Relaxed point defects in Bi3Al5O12 (Ia-3d)

Each is one defect in a periodic cell, named by the atoms that it adds and removes. Nearby atoms may have rearranged, and its site needn't be the most stable one. Unless it was free, the lattice is the bulk crystal's, which may come from another functional.

Ti in place of one Bi atom (Al20Bi11O48Ti, charge +1), loosely relaxed in r2SCAN:
80
Lattice="6.1343 6.1343 -6.1343 6.1343 6.1343 6.1343 6.1343 -6.1343 -6.1343" pbc="T T T"
O 12.25 0.52 -10.279
Al 9.211 -3.056 -9.205
Al 10.875 0.002 -9.215
Al 9.234 3.048 -9.211
O 9.7 1.242 -8.685
O 13.521 2.359 -8.694
Al 12.228 3.067 -7.638
O 8.662 3.452 -7.432
O 7.917 -0.417 -6.73
O 6.709 -4.315 -6.575
O 12.816 4.345 -6.557
O 11.658 1.804 -6.528
Al 9.179 -1.545 -6.154
Al 9.225 4.596 -6.183
Al 12.273 0.019 -6.127
Bi 9.193 1.533 -6.131
Bi 15.39 4.63 -6.077
Al 6.219 6.112 -6.121
O 6.669 1.786 -5.765
O 7.978 5.718 -5.723
O 10.484 -0.452 -5.606
O 14.066 6.548 -5.558
O 8.587 -2.63 -4.855
O 14.788 2.662 -4.87
O 9.755 3.503 -4.88
Bi 6.192 -3.007 -4.646
Al 6.109 3.032 -4.62
Bi 12.208 3.14 -4.59
O 12.701 0.564 -4.355
O 6.55 -0.571 -4.349
O 11.752 5.565 -4.324
O 8.817 1.24 -3.671
O 15.852 4.89 -3.648
O 4.849 2.46 -3.492
O 7.358 3.485 -3.497
O 9.359 7.371 -3.528
O 13.554 8.623 -3.501
Al 9.202 -3.046 -3.065
Bi 10.734 -0.059 -3.141
Bi 4.596 0.005 -3.077
Al 7.674 0.007 -3.09
Al 9.118 3.092 -3.103
Al 10.591 6.134 -3.079
Bi 13.803 6.148 -3.064
O 4.894 -2.487 -2.666
O 13.536 3.659 -2.666
Ti 7.668 6.495 -2.722
O 10.938 2.666 -2.643
O 9.218 5.068 -2.563
O 8.769 -1.275 -2.517
O 2.626 1.263 -2.473
O 6.574 0.609 -1.819
O 5.98 5.69 -1.848
O 11.771 6.656 -1.84
Bi 6.199 2.993 -1.598
Al 12.26 3.097 -1.548
Bi 12.285 9.222 -1.544
O 8.625 2.638 -1.26
O 3.618 3.504 -1.292
O 9.808 8.826 -1.278
O 7.948 6.657 -0.714
O 4.351 -0.41 -0.62
O 10.533 0.433 -0.425
O 11.689 4.332 -0.397
Bi 3.006 1.484 -0.083
Al 6.125 0.01 -0.002
Al 9.211 1.526 0.014
Bi 9.14 4.58 0.046
Al 12.236 6.141 -0.032
Al 9.241 7.715 -0.014
O 5.581 1.79 0.422
O 6.751 4.36 0.422
O 11.716 10.47 0.422
O 10.44 6.551 0.569
O 9.786 2.679 1.249
Al 6.156 3.061 1.505
O 8.783 4.864 2.477
O 4.855 3.616 2.601
Al 7.665 6.126 3.059
O 6.523 5.544 4.294

Ti in place of one Bi atom (Al20Bi11O48Ti, charge -1, atomic moments summing to 1.7 μB), loosely relaxed in r2SCAN:
80
Lattice="6.1343 6.1343 -6.1343 6.1343 6.1343 6.1343 6.1343 -6.1343 -6.1343" pbc="T T T"
O 11.932 0.605 -10.433
Al 10.799 -0.001 -9.204
O 13.531 2.484 -8.784
O 9.648 1.25 -8.626
Al 12.284 3.053 -7.665
O 8.637 3.473 -7.395
O 7.933 -0.416 -6.716
O 6.702 -4.335 -6.564
O 11.696 1.787 -6.56
O 12.835 4.322 -6.543
Al 9.197 -1.543 -6.148
Bi 9.211 1.527 -6.144
Al 9.188 4.594 -6.123
Bi 15.348 4.603 -6.13
Al 6.164 6.139 -6.11
O 6.701 1.811 -5.729
O 10.473 -0.426 -5.596
O 7.941 5.713 -5.553
O 14.068 6.549 -5.558
O 8.637 -2.639 -4.868
O 14.771 2.658 -4.881
O 9.777 3.488 -4.857
Bi 6.125 -3.16 -4.583
Al 6.151 3.083 -4.608
Bi 12.262 3.072 -4.595
O 6.551 -0.539 -4.343
O 12.689 0.566 -4.338
O 11.824 5.555 -4.322
O 9.541 7.363 -3.675
O 8.786 1.266 -3.637
O 15.781 4.884 -3.65
O 4.876 2.513 -3.504
O 7.398 3.66 -3.491
O 13.539 8.621 -3.486
Al 3.075 -3.064 -3.073
Bi 4.606 0.001 -3.071
Al 7.663 0 -3.071
Bi 10.741 0 -3.071
Al 3.076 3.062 -3.067
Al 9.176 3.093 -3.066
Ti 7.669 6.12 -3.067
Al 10.674 6.134 -3.069
Bi 13.802 6.133 -3.07
Al 9.174 9.173 -3.074
O 13.54 3.645 -2.654
O 4.875 -2.513 -2.637
O 11 2.523 -2.643
O 8.788 -1.263 -2.503
O 2.656 1.269 -2.532
O 9.545 4.902 -2.465
O 6.552 0.537 -1.797
O 5.795 5.526 -1.84
O 11.824 6.715 -1.818
Bi 6.12 3.156 -1.558
Al 12.276 3.078 -1.527
Bi 12.26 9.192 -1.542
O 8.637 2.639 -1.271
O 3.649 3.505 -1.287
O 9.776 8.778 -1.284
O 4.328 -0.433 -0.556
O 7.94 6.553 -0.595
O 10.473 0.425 -0.542
O 11.689 4.35 -0.443
Bi 9.219 4.619 -0.095
Al 6.128 0.002 -0.007
Al 9.198 1.541 0.008
Al 6.163 6.129 -0.031
Al 12.262 6.131 0.001
Al 9.187 7.67 -0.019
Bi 3.08 1.515 0.089
O 5.557 1.784 0.436
O 6.7 4.333 0.425
O 11.696 10.481 0.42
O 10.462 6.565 0.551
O 9.782 2.629 1.28
Al 6.14 3.055 1.523
O 8.789 4.863 2.527
O 4.864 3.608 2.638
Al 7.676 6.134 3.064
O 6.552 5.568 4.33

Ti in place of one Bi atom (Al20Bi11O48Ti, atomic moments summing to 0.9 μB), loosely relaxed in r2SCAN:
80
Lattice="6.1343 6.1343 -6.1343 6.1343 6.1343 6.1343 6.1343 -6.1343 -6.1343" pbc="T T T"
O 12.103 0.532 -10.348
Al 9.206 -3.057 -9.207
Al 10.826 0.001 -9.202
Al 15.312 3.062 -9.198
O 9.668 1.254 -8.66
O 13.518 2.419 -8.745
Al 12.257 3.065 -7.656
O 8.649 3.47 -7.411
O 7.925 -0.417 -6.717
O 6.711 -4.321 -6.563
O 12.824 4.341 -6.554
O 11.681 1.804 -6.544
Al 9.21 4.606 -6.154
Al 9.187 -1.541 -6.144
Bi 9.205 1.536 -6.141
Bi 15.374 4.625 -6.102
Al 6.192 6.123 -6.109
O 6.687 1.802 -5.743
O 10.481 -0.438 -5.595
O 7.963 5.723 -5.625
O 14.064 6.559 -5.558
O 8.607 -2.646 -4.864
O 14.776 2.657 -4.876
O 9.768 3.497 -4.876
Bi 6.149 -3.06 -4.607
Al 6.126 3.061 -4.612
Bi 12.234 3.112 -4.596
O 12.704 0.565 -4.356
O 6.549 -0.565 -4.346
O 11.789 5.569 -4.325
O 8.796 1.26 -3.659
O 15.808 4.891 -3.649
O 4.858 2.492 -3.495
O 7.374 3.592 -3.497
O 9.428 7.349 -3.55
O 13.547 8.629 -3.502
Al 3.084 -3.064 -3.078
Bi 4.593 0.006 -3.072
Al 7.668 0.009 -3.082
Bi 10.733 -0.029 -3.118
Al 9.147 3.106 -3.088
Al 10.637 6.126 -3.067
Bi 13.799 6.152 -3.074
Ti 7.661 6.379 -2.895
O 4.885 -2.486 -2.655
O 13.536 3.654 -2.658
O 10.971 2.58 -2.646
O 8.773 -1.269 -2.514
O 2.634 1.274 -2.485
O 9.401 4.96 -2.512
O 6.562 0.585 -1.813
O 5.883 5.618 -1.848
O 11.804 6.689 -1.827
Bi 6.168 3.082 -1.588
Al 12.266 3.084 -1.54
Bi 12.262 9.211 -1.55
O 8.627 2.642 -1.266
O 3.626 3.506 -1.286
O 9.794 8.817 -1.274
O 7.955 6.611 -0.691
O 4.34 -0.413 -0.599
O 10.505 0.434 -0.472
O 11.686 4.341 -0.424
Bi 9.184 4.617 -0.052
Al 6.126 0.015 -0.009
Bi 3.032 1.494 -0.037
Al 9.206 1.543 0.014
Al 6.16 6.148 -0.027
Al 12.253 6.141 -0.016
Al 9.213 7.693 -0.023
O 5.565 1.796 0.423
O 6.731 4.351 0.411
O 11.704 10.472 0.414
O 10.453 6.561 0.558
O 9.794 2.66 1.265
Al 6.149 3.067 1.507
O 8.789 4.871 2.501
O 4.854 3.609 2.612
Al 7.671 6.131 3.061
O 6.538 5.562 4.313
